Computed properties of Li2Na2HfTe4 (C222)

Li2Na2HfTe4 was modelled from Cs2Na2HfTe4 (C222; itself a constructed crystal) by replacing Cs by Li.

r2SCAN: meta-GGA DFT (our DFT code), gave the structure
G0W0@r2SCAN: many-body GW (VASP), at the r2SCAN geometry
PBEsol: plane-wave DFT (our DFT code), relaxed for itself
PET-OMat-S: machine-learned potential, relaxed for itself

Computing times, on virtual CPUs of a shared AMD EPYC server
Method | k-points | One run
r2SCAN (our DFT code) | 4×4×4 | 1.8 min on 1 CPU
PBEsol (our DFT code) | 4×4×4 | 63 s on 1 CPU
HSE06 (our DFT code) | 2×2×2 | 68 s on 1 CPU
HISS (our DFT code) | 2×2×2 | 76 s on 1 CPU
G0W0@r2SCAN (VASP) | 2×2×2 | not given
evGW0@r2SCAN (VASP) | 2×2×2 | not given
PET-OMat-S | n/a | under 1 s on 1 CPU
One run is the wall time to compute the 9-atom cell from scratch, at fixed geometry with those k-points, plus any analysis of its bands, orbitals and charges, which differs between methods. Semilocal runs correct the energies, forces and stresses of HSE06 (our DFT code) and HISS (our DFT code) for a coarse k-mesh, and a single run's time leaves them out.

An atom moved by 3.2 Å as the cell relaxed, so its bonds may not be those that it was built with. A machine-learned potential finds that this structure, once disturbed, distorts and gains at least 97 meV per atom. The G0W0@r2SCAN gap is rough, as its basis and k-mesh aren't fully converged. Spin-orbit coupling is left out of the properties listed below, though the crystal holds Te.

Orthorhombic, C222 (No. 21), with a = 7.643 Å, b = 16.135 Å, c = 7.785 Å
Na 2a (0, 0, 0), 2c (0, 1/2, 1/2)
Te 8l (0.210, 0.5913, 0.211)
Li 4k (1/4, 3/4, 0.156)
Hf 2b (0, 1/2, 0)

Property | r2SCAN | G0W0@r2SCAN | PBEsol | PET-OMat-S
Band gap (eV) | 2.91 | 4.66 | 2.55 | n/a
Formation energy (eV/atom) | −0.905 | n/a | −0.668 | −0.770
Volume per atom (Å³) | 53.33 | n/a | 52.40 | 54.06
Long-wavelength refractive index | 1.65 | n/a | 1.70 | n/a
Highest TO phonon at Γ (cm⁻¹) | 462 | n/a | 460 | 460

In r2SCAN the gap is indirect; the valence edge is mainly Te p. The self-consistent evGW0@r2SCAN in the program VASP gives a band gap of 4.87 eV. MS0 in the program VASP has no result, as its relaxation didn't settle in 14 steps.

At 0 K, r2SCAN finds it unstable, with imaginary vibration at the zone centre (down to 33i cm⁻¹).